Relaxed structures from a DFT study of interstitial O in a stack of orthorhombic Hf0.5Zr0.5O2 between TiN(111) electrodes

They can include metastable forms and reference structures, such as a clean host or a free molecule. Learned potentials proposed many of the starting structures, and made any amorphous part.

A periodic cell (Hf36N60O145Ti80Zr36, net moment 1.7 μB), relaxed in r2SCAN:
357
Lattice="15.1531 0 0 0 10.5307 0 -2.4378 1.1262 24.9902" pbc="T T T"
Ti 8.771 0.136 -0.002
Ti 1.123 2.744 0.033
Ti 10.178 2.748 0.013
Ti 4.11 2.833 0.02
Ti 1.122 8.014 0.037
Ti 4.123 8.099 0.016
Ti 2.695 0.156 0.074
Ti 2.685 5.419 0.067
N 7.207 1.072 1.049
N 10.241 6.281 0.994
N 1.14 1.008 1.132
N 10.275 1.004 1.085
N 13.28 1.034 1.087
N 4.179 1.066 1.121
N 11.746 3.646 1.059
N 2.626 3.662 1.135
N 5.67 3.708 1.072
N 8.714 3.682 1.059
N 14.765 3.652 1.087
N 1.141 6.278 1.132
N 4.171 6.328 1.121
N 7.198 6.332 1.064
N 13.263 6.282 1.064
N 2.63 8.926 1.145
N 8.72 8.927 1.068
N 11.767 8.901 1.092
N 14.779 8.926 1.115
N 5.68 8.968 1.094
Ti 10.238 4.566 2.232
Ti 8.717 7.172 2.227
Ti 2.651 1.932 2.329
Ti 5.681 1.938 2.267
Ti 8.709 1.914 2.268
Ti 11.765 1.911 2.271
Ti 14.769 1.901 2.308
Ti 1.139 4.541 2.316
Ti 7.207 4.54 2.255
Ti 13.27 4.521 2.263
Ti 4.168 4.559 2.323
Ti 2.649 7.19 2.338
Ti 5.685 7.209 2.263
Ti 11.751 7.176 2.255
Ti 14.773 7.165 2.313
Ti 1.129 9.807 2.324
Ti 4.181 9.826 2.322
Ti 7.207 9.813 2.267
Ti 10.245 9.819 2.304
Ti 13.275 9.777 2.294
N 5.689 0.181 3.518
N 8.733 0.164 3.507
N 7.208 2.798 3.497
N 10.238 2.782 3.504
N 13.259 2.781 3.526
N 5.686 5.441 3.512
N 8.73 5.428 3.482
N 11.744 5.412 3.491
N 14.773 5.416 3.538
N 10.244 8.048 3.504
N 13.253 8.048 3.543
N 7.215 8.064 3.499
N 11.756 10.678 3.532
N 1.14 2.785 3.558
N 4.167 2.792 3.551
N 2.65 5.421 3.568
N 1.127 8.051 3.57
N 4.164 8.055 3.553
N 2.651 10.681 3.566
N 14.772 10.683 3.554
Ti 7.222 1.01 4.716
Ti 8.736 3.674 4.714
Ti 7.209 6.298 4.701
Ti 10.24 6.317 4.739
Ti 13.235 6.275 4.742
Ti 8.728 8.935 4.727
Ti 1.154 1.029 4.809
Ti 4.165 1.037 4.79
Ti 10.24 1.043 4.773
Ti 13.229 1.002 4.772
Ti -0.377 3.653 4.753
Ti 2.667 3.687 4.819
Ti 5.679 3.653 4.755
Ti 11.734 3.667 4.753
Ti 1.156 6.284 4.822
Ti 4.168 6.287 4.806
Ti -0.391 8.937 4.814
Ti 2.652 8.935 4.826
Ti 5.689 8.932 4.76
Ti 11.749 8.926 4.801
N 5.729 1.923 5.941
N 8.734 1.909 5.932
N 10.23 4.508 5.926
N 7.223 4.562 5.871
N 13.219 4.555 5.935
N 5.7 7.188 5.937
N 8.724 7.169 5.92
N 10.239 9.803 5.949
N 7.215 9.851 5.912
N -0.384 1.921 5.968
N 2.675 1.877 6.011
N 11.747 1.92 5.957
N 1.147 4.541 5.99
N 4.194 4.52 5.989
N 2.648 7.148 6.001
N -0.403 7.171 5.966
N 11.734 7.185 5.963
N 1.123 9.807 5.979
N 4.182 9.797 5.969
N 13.239 9.828 6.056
Ti 7.25 2.849 7.012
Ti -0.44 5.408 7.039
Ti 5.768 5.408 7.004
Ti 8.728 5.401 7.024
Ti 7.216 8.104 6.986
Ti 5.681 10.712 7.028
Ti 1.13 2.801 7.119
Ti 4.24 2.778 7.145
Ti 10.265 2.753 7.126
Ti 13.284 2.833 7.053
Ti 11.677 5.437 7.052
Ti 10.223 8.041 7.114
Ti 13.236 8.019 7.1
Ti 4.212 8.064 7.132
Ti 8.729 10.682 7.059
Ti 11.706 10.739 7.13
Ti -0.386 10.756 7.069
Ti 2.704 5.355 7.195
Ti 1.097 8.05 7.161
Ti 2.672 10.57 7.194
O 5.839 8.985 8.148
O 5.874 3.665 8.205
O 13.236 6.15 8.227
O 7.224 6.338 8.165
O 1.211 1.124 8.341
O -0.575 3.591 8.406
O 8.727 3.64 8.432
O 10.075 6.236 8.424
O 1.116 6.33 8.357
O 4.253 0.921 8.481
O 9.916 1.053 8.513
O 8.715 8.812 8.459
O -0.648 8.432 8.766
Zr 2.694 2.246 9.53
Zr 10.358 4.497 9.637
Zr 0.753 4.705 9.596
Zr 2.605 7.539 9.573
Zr 10.437 9.817 9.582
Zr 0.633 9.986 9.554
Zr 8.057 1.878 9.725
Zr 13.071 1.746 9.808
Zr 4.918 4.47 9.814
Zr 8.037 7.187 9.804
Zr 4.81 9.669 9.773
Zr 13.126 7.308 9.9
O 6.634 0.622 10.623
O 6.634 3.204 10.739
O 11.72 3.26 10.679
O 6.619 5.884 10.707
O 6.59 8.477 10.723
O 11.699 5.882 10.774
O 11.699 8.576 10.797
O 11.669 0.636 10.857
O 1.72 0.721 10.98
O 1.411 3.279 10.961
O -0.81 5.65 11.022
O 9.136 5.826 11.048
O 1.768 5.976 11.039
O 1.274 8.546 10.999
O 9.139 0.562 11.11
O 4.002 2.941 11.134
O 9.19 3.198 11.1
O -0.859 10.848 11.068
O 9.156 8.425 11.193
O 3.916 8.185 11.26
O -1.102 2.878 11.371
O 4.335 10.739 11.572
O 4.386 5.435 11.661
O 13.941 8.103 11.683
Hf 5.505 1.823 12.001
Hf 7.71 4.514 11.976
Hf 12.901 4.48 11.99
Hf 5.472 7.113 12.038
Hf 7.719 9.789 11.958
Hf 10.533 1.9 12.066
Hf 10.573 7.144 12.063
Hf 2.66 9.726 12.136
Hf 12.866 9.783 12.145
Hf 0.454 1.823 12.179
Hf 2.705 4.465 12.181
Hf 0.462 7.067 12.231
O 6.863 0.698 13.248
O 6.435 3.332 13.264
O 11.51 3.32 13.267
O 11.894 5.931 13.293
O 6.87 5.965 13.277
O 6.431 8.601 13.264
O 11.467 8.576 13.331
O 11.853 0.684 13.35
O 1.407 3.198 13.459
O 1.758 5.83 13.504
O 1.388 8.479 13.489
O 1.747 11.111 13.474
O 8.841 4.019 13.731
O 9.493 1.4 13.802
O -1.266 4.012 13.831
O 9.503 6.649 13.779
O 8.806 9.308 13.776
O -0.648 1.311 13.877
O 4.507 1.432 13.9
O 3.754 3.976 13.945
O 4.508 6.708 13.947
O 3.741 9.26 13.931
O -0.609 6.579 13.973
O -1.327 9.323 13.989
Zr 7.805 2.273 14.572
Zr 12.87 2.254 14.617
Zr 5.438 4.898 14.57
Zr 10.497 4.878 14.582
Zr 7.811 7.541 14.566
Zr 12.88 7.514 14.63
Zr 10.465 10.138 14.622
Zr 5.421 10.155 14.562
Zr 2.813 2.194 14.722
Zr 2.801 7.476 14.736
Zr 0.371 4.816 14.763
Zr 0.392 10.107 14.76
O 6.841 0.873 15.856
O 11.86 0.886 15.907
O 6.468 3.52 15.85
O 11.505 3.514 15.867
O 6.851 6.136 15.862
O 11.861 6.143 15.88
O 6.455 8.778 15.851
O 11.493 8.776 15.897
O 1.744 0.886 16.006
O 1.418 3.504 16.03
O 1.751 6.151 16.022
O 1.403 8.776 16.041
O 8.86 2.847 16.34
O 8.856 8.111 16.339
O -1.236 2.837 16.386
O 4.43 5.449 16.372
O 9.48 5.46 16.363
O 4.418 10.722 16.363
O 9.467 10.733 16.392
O 3.809 2.828 16.453
O -0.634 5.455 16.504
O -1.264 8.076 16.451
O 3.803 8.101 16.457
O -0.637 10.738 16.499
Hf 5.485 1.917 17.111
Hf 10.495 1.926 17.146
Hf 7.82 4.548 17.133
Hf 5.482 7.18 17.102
Hf 10.502 7.194 17.129
Hf 7.798 9.814 17.133
Hf 12.843 4.547 17.168
Hf 2.79 4.562 17.222
Hf 2.789 9.825 17.227
Hf 12.845 9.813 17.172
Hf 0.401 1.923 17.265
Hf 0.399 7.181 17.274
O 6.49 3.253 18.405
O 11.493 3.29 18.431
O 6.814 5.898 18.431
O 11.844 5.922 18.435
O 6.471 8.524 18.419
O 11.485 8.549 18.442
O 6.81 11.163 18.445
O 1.73 5.834 18.529
O 1.73 11.109 18.516
O 11.837 11.181 18.457
O 1.426 3.21 18.588
O 1.427 8.475 18.592
O 4.424 1.364 18.794
O 4.42 6.634 18.779
O 9.46 1.406 18.889
O -1.278 3.999 18.906
O 3.815 3.977 18.921
O 8.825 4.014 18.921
O 9.457 6.65 18.86
O -1.282 9.277 18.921
O 3.81 9.251 18.931
O 8.818 9.284 18.89
O -0.637 1.372 19.009
O -0.633 6.634 19.023
Zr 7.818 2.243 19.745
Zr 12.848 2.262 19.721
Zr 5.439 4.883 19.669
Zr 10.469 4.911 19.696
Zr 7.821 7.492 19.702
Zr 12.846 7.536 19.72
Zr 5.426 10.161 19.692
Zr 10.454 10.163 19.71
Zr 2.861 2.181 19.777
Zr 0.365 4.826 19.794
Zr 2.873 7.442 19.781
Zr 0.369 10.093 19.788
O 1.685 0.962 21.04
O 6.42 3.562 20.997
O 11.401 3.556 21.057
O 4.186 5.789 21.113
O 1.692 6.226 21.057
O 6.757 6.162 21.097
O 11.868 6.187 21.053
O 6.413 8.798 21.06
O 11.428 8.833 21.062
O 4.17 11.05 21.136
O 6.727 11.44 21.106
O 11.891 11.459 21.081
O 1.402 3.601 21.233
O 1.39 8.863 21.232
O 8.911 8.212 21.326
O -1.27 2.99 21.4
O 3.863 3.099 21.419
O 9.392 5.63 21.377
O -1.265 8.253 21.406
O 3.856 8.348 21.427
O 9.409 10.92 21.371
O 8.835 2.937 21.474
O -0.731 5.53 21.489
O -0.719 10.798 21.489
Hf 7.882 9.808 22.119
Hf 0.265 1.95 22.168
Hf 5.32 2.009 22.226
Hf 7.864 4.627 22.171
Hf 2.843 4.742 22.229
Hf 0.257 7.201 22.181
Hf 5.339 7.236 22.22
Hf 2.821 9.97 22.216
Hf 10.478 2.018 22.264
Hf 12.776 4.653 22.279
Hf 10.456 7.267 22.273
Hf 12.795 9.908 22.268
O 12.219 3.034 23.616
O 11.097 5.649 23.577
O 4.632 5.676 23.605
O 12.249 8.309 23.626
O 11.01 10.936 23.609
O 4.772 11.052 23.645
O 6.377 3.05 23.654
O 1.653 5.743 23.673
O 1.654 11.018 23.662
O 7.797 10.997 23.77
O 0.235 3.046 23.85
O 0.247 8.324 23.853
Ti 10.804 3.914 24.91
Ti 4.756 4.002 24.912
Ti 9.339 6.49 24.908
Ti 6.221 6.566 24.92
Ti 12.372 6.557 24.943
Ti 10.866 9.187 24.933
Ti 4.714 9.273 24.913
Ti 9.36 1.194 24.986
Ti 3.243 1.291 24.982
Ti 12.353 1.285 24.959
Ti 3.256 6.586 24.964
Ti 7.823 9.201 24.981

A periodic cell (Hf36N60O145Ti80Zr36, net moment 1.1 μB), relaxed in r2SCAN:
357
Lattice="15.1531 0 0 0 10.5307 0 -2.4378 1.1262 24.9902" pbc="T T T"
Ti 1.11 2.735 0.036
Ti 10.167 2.743 0.01
Ti 4.098 2.827 0.019
Ti 1.109 8.007 0.037
Ti 4.112 8.094 0.014
Ti 2.68 0.149 0.075
Ti 2.671 5.41 0.067
N 7.193 1.066 1.046
N 10.228 6.275 0.991
N 1.127 1 1.136
N 10.262 1 1.082
N 13.268 1.028 1.087
N 4.164 1.059 1.122
N 11.735 3.64 1.058
N 14.753 3.645 1.09
N 2.613 3.653 1.137
N 5.656 3.702 1.071
N 8.702 3.676 1.056
N 1.128 6.27 1.133
N 4.156 6.321 1.12
N 7.184 6.327 1.062
N 13.251 6.276 1.063
N 2.616 8.919 1.145
N 8.704 8.92 1.063
N 11.754 8.895 1.087
N 14.767 8.918 1.118
N 5.665 8.963 1.094
Ti 10.227 4.56 2.232
Ti 8.705 7.167 2.225
Ti 2.636 1.923 2.332
Ti 5.667 1.932 2.264
Ti 8.696 1.91 2.265
Ti 11.752 1.904 2.27
Ti 14.757 1.893 2.314
Ti 1.126 4.532 2.318
Ti 7.193 4.534 2.251
Ti 13.258 4.513 2.264
Ti 4.153 4.551 2.325
Ti 2.635 7.184 2.337
Ti 5.671 7.203 2.261
Ti 11.74 7.169 2.251
Ti 14.761 7.156 2.313
Ti 1.117 9.802 2.328
Ti 4.167 9.818 2.322
Ti 7.193 9.807 2.263
Ti 10.228 9.814 2.297
Ti 13.26 9.771 2.294
N 5.675 0.176 3.515
N 8.719 0.158 3.502
N 7.195 2.793 3.494
N 10.226 2.777 3.501
N 13.247 2.771 3.531
N 5.673 5.434 3.51
N 8.716 5.421 3.478
N 11.731 5.405 3.489
N 14.761 5.404 3.54
N 10.227 8.041 3.498
N 13.239 8.038 3.54
N 7.201 8.057 3.496
N 11.744 10.673 3.53
N 1.125 2.774 3.565
N 4.153 2.785 3.551
N 2.637 5.412 3.568
N 1.114 8.043 3.572
N 4.152 8.048 3.551
N 2.635 10.674 3.57
N 14.76 10.674 3.561
Ti 7.207 1.006 4.711
Ti 8.724 3.671 4.711
Ti 7.195 6.291 4.696
Ti 10.225 6.309 4.738
Ti 13.218 6.262 4.737
Ti 8.715 8.929 4.723
Ti 1.131 1.012 4.831
Ti 4.149 1.03 4.788
Ti 10.228 1.038 4.764
Ti 13.223 0.986 4.788
Ti -0.392 3.644 4.762
Ti 5.669 3.647 4.753
Ti 2.65 3.677 4.825
Ti 11.724 3.657 4.755
Ti 1.149 6.27 4.822
Ti 4.153 6.281 4.806
Ti -0.406 8.928 4.808
Ti 2.645 8.924 4.826
Ti 5.676 8.927 4.757
Ti 11.721 8.918 4.787
N 5.718 1.919 5.937
N 8.722 1.904 5.928
N 10.22 4.505 5.926
N 13.207 4.549 5.943
N 7.212 4.556 5.867
N 5.686 7.184 5.934
N 8.711 7.163 5.917
N 7.201 9.847 5.906
N 10.217 9.796 5.939
N -0.405 1.892 5.988
N 2.661 1.869 6.016
N 11.733 1.917 5.959
N 1.135 4.531 5.995
N 4.18 4.515 5.991
N 2.641 7.137 5.999
N -0.412 7.156 5.957
N 11.716 7.178 5.956
N 1.105 9.797 5.998
N 4.173 9.79 5.964
N 13.2 9.818 6.031
Ti 7.241 2.845 7.008
Ti -0.447 5.4 7.041
Ti 5.76 5.404 7.001
Ti 8.711 5.393 7.024
Ti 7.205 8.099 6.984
Ti 5.669 10.709 7.021
Ti 10.251 2.75 7.13
Ti 1.118 2.79 7.126
Ti 4.234 2.774 7.144
Ti 13.273 2.821 7.058
Ti 11.669 5.432 7.055
Ti 10.21 8.039 7.112
Ti 13.221 8.032 7.075
Ti 4.204 8.061 7.132
Ti -0.435 10.692 7.119
Ti 8.713 10.674 7.053
Ti 11.666 10.735 7.119
Ti 2.687 5.354 7.197
Ti 1.089 8.05 7.159
Ti 2.676 10.57 7.19
O 5.833 8.986 8.14
O 5.87 3.659 8.2
O 13.255 6.184 8.226
O 7.207 6.336 8.162
O 1.221 1.117 8.348
O -0.598 3.575 8.431
O 8.718 3.64 8.428
O 1.087 6.346 8.374
O 10.045 6.251 8.425
O 4.253 0.921 8.48
O 9.924 1.051 8.492
O 8.705 8.822 8.453
O -0.625 8.63 8.566
Zr 2.706 2.254 9.532
Zr 10.375 4.504 9.619
Zr 0.744 4.704 9.603
Zr 2.616 7.538 9.569
Zr 10.439 9.826 9.578
Zr 0.688 10.002 9.573
Zr 8.072 1.882 9.719
Zr 13.102 1.781 9.809
Zr 4.93 4.473 9.81
Zr 8.066 7.177 9.787
Zr 4.819 9.668 9.772
Zr 13.111 7.35 9.871
O 6.65 0.626 10.617
O 6.649 3.207 10.733
O 11.745 3.297 10.687
O 6.643 5.884 10.704
O 11.731 5.937 10.744
O 6.603 8.476 10.712
O 11.692 0.664 10.843
O 11.703 8.604 10.801
O 1.754 0.735 10.997
O 1.428 3.287 10.963
O -0.797 5.67 11.017
O 1.777 5.981 11.037
O 1.301 8.556 11.003
O 9.158 0.564 11.102
O 4.016 2.945 11.132
O 9.204 3.195 11.096
O 9.163 5.825 11.056
O -0.832 10.876 11.074
O 9.164 8.427 11.184
O 3.93 8.186 11.26
O -1.08 2.901 11.385
O 13.984 8.147 11.605
O 4.363 10.736 11.579
O 4.402 5.44 11.656
Hf 7.73 9.791 11.945
Hf 5.522 1.829 11.998
Hf 7.728 4.517 11.97
Hf 12.921 4.506 11.989
Hf 5.494 7.116 12.028
Hf 10.551 1.913 12.06
Hf 10.585 7.158 12.058
Hf 2.687 9.73 12.146
Hf 12.888 9.802 12.133
Hf 0.471 1.832 12.187
Hf 2.721 4.473 12.181
Hf 0.474 7.076 12.222
O 6.881 0.704 13.242
O 11.871 0.691 13.344
O 6.451 3.337 13.26
O 11.524 3.329 13.268
O 11.902 5.937 13.281
O 6.887 5.97 13.272
O 6.447 8.607 13.257
O 11.492 8.583 13.326
O 1.422 3.206 13.462
O 1.77 5.837 13.502
O 1.406 8.481 13.49
O 1.762 11.114 13.482
O 8.855 4.024 13.729
O 9.51 1.406 13.796
O -1.255 4.022 13.835
O 9.52 6.658 13.779
O 8.824 9.311 13.767
O -0.632 1.318 13.883
O 4.522 1.439 13.899
O 3.769 3.983 13.943
O -0.608 6.586 13.946
O 4.524 6.713 13.941
O 3.758 9.265 13.936
O -1.3 9.319 13.961
Zr 7.821 2.277 14.567
Zr 12.883 2.264 14.614
Zr 5.454 4.905 14.565
Zr 10.511 4.883 14.577
Zr 7.826 7.546 14.56
Zr 12.891 7.523 14.63
Zr 10.48 10.145 14.614
Zr 5.441 10.163 14.557
Zr 2.829 2.2 14.723
Zr 2.818 7.479 14.736
Zr 0.385 4.825 14.761
Zr 0.406 10.109 14.761
O 6.481 3.524 15.847
O 6.47 8.783 15.846
O 6.856 0.877 15.851
O 11.875 0.892 15.903
O 11.517 3.52 15.866
O 6.865 6.141 15.858
O 11.874 6.148 15.875
O 11.508 8.783 15.893
O 1.758 0.893 16.01
O 1.43 3.512 16.03
O 1.761 6.159 16.021
O 1.419 8.783 16.044
O 8.873 2.851 16.337
O 8.87 8.117 16.335
O -1.223 2.844 16.386
O 4.441 5.455 16.367
O 9.494 5.464 16.361
O -1.246 8.088 16.439
O 4.434 10.727 16.359
O 9.481 10.737 16.385
O 3.823 2.834 16.453
O -0.626 5.467 16.496
O 3.817 8.106 16.458
O -0.625 10.743 16.496
Hf 5.5 1.922 17.107
Hf 10.508 1.931 17.142
Hf 7.833 4.552 17.129
Hf 5.496 7.184 17.099
Hf 10.514 7.198 17.125
Hf 7.813 9.819 17.128
Hf 2.804 4.568 17.221
Hf 12.857 4.551 17.166
Hf 2.805 9.832 17.227
Hf 12.856 9.82 17.172
Hf 0.412 1.928 17.265
Hf 0.413 7.189 17.274
O 6.502 3.257 18.403
O 11.506 3.294 18.429
O 6.827 5.901 18.427
O 11.857 5.927 18.432
O 6.484 8.528 18.415
O 11.498 8.553 18.438
O 6.823 11.168 18.44
O 1.741 5.838 18.527
O 1.742 11.112 18.517
O 11.849 11.186 18.456
O 1.437 3.214 18.588
O 1.44 8.479 18.595
O 4.436 1.367 18.788
O 4.433 6.636 18.775
O 9.472 1.41 18.885
O -1.265 4.003 18.904
O 3.826 3.98 18.92
O 8.837 4.017 18.919
O 9.469 6.654 18.856
O -1.268 9.278 18.918
O 3.823 9.252 18.931
O 8.83 9.288 18.886
O -0.625 1.375 19.009
O -0.622 6.637 19.02
Zr 7.831 2.247 19.744
Zr 12.858 2.266 19.72
Zr 5.452 4.886 19.666
Zr 10.481 4.915 19.692
Zr 7.833 7.495 19.699
Zr 12.856 7.539 19.718
Zr 5.44 10.165 19.686
Zr 10.464 10.167 19.707
Zr 2.874 2.183 19.775
Zr 0.378 4.829 19.794
Zr 2.888 7.444 19.781
Zr 0.382 10.096 19.789
O 1.697 0.965 21.04
O 6.429 3.565 20.998
O 11.41 3.558 21.053
O 4.196 5.793 21.108
O 1.704 6.228 21.055
O 6.767 6.165 21.092
O 11.879 6.189 21.053
O 6.422 8.8 21.056
O 11.438 8.835 21.056
O 4.178 11.053 21.126
O 6.735 11.442 21.101
O 11.9 11.461 21.083
O 1.408 3.603 21.235
O 1.399 8.866 21.238
O 8.922 8.214 21.323
O -1.263 2.992 21.401
O 3.87 3.103 21.418
O 9.401 5.634 21.371
O -1.257 8.254 21.406
O 3.864 8.351 21.43
O 9.416 10.924 21.366
O 8.846 2.94 21.473
O -0.721 5.533 21.488
O -0.709 10.801 21.489
Hf 7.891 9.81 22.114
Hf 0.277 1.953 22.166
Hf 5.324 2.006 22.22
Hf 7.876 4.633 22.166
Hf 2.853 4.747 22.231
Hf 0.268 7.203 22.18
Hf 5.349 7.236 22.217
Hf 2.833 9.976 22.22
Hf 10.488 2.021 22.266
Hf 12.784 4.652 22.277
Hf 10.466 7.27 22.274
Hf 12.805 9.906 22.265
O 12.21 3.03 23.613
O 11.094 5.645 23.575
O 4.615 5.671 23.601
O 12.238 8.303 23.619
O 11.001 10.935 23.61
O 4.752 11.049 23.637
O 6.363 3.042 23.658
O 1.641 5.74 23.668
O 1.641 11.016 23.658
O 7.784 10.992 23.768
O 0.22 3.039 23.853
O 0.233 8.316 23.856
Ti 10.796 3.91 24.912
Ti 4.742 3.995 24.912
Ti 9.328 6.484 24.906
Ti 12.359 6.549 24.945
Ti 6.206 6.561 24.916
Ti 10.855 9.183 24.93
Ti 4.697 9.266 24.912
Ti 9.35 1.19 24.984
Ti 3.226 1.284 24.981
Ti 6.32 1.257 24.986
Ti 12.342 1.276 24.962
Ti 3.24 6.579 24.963
Ti 7.809 9.195 24.977
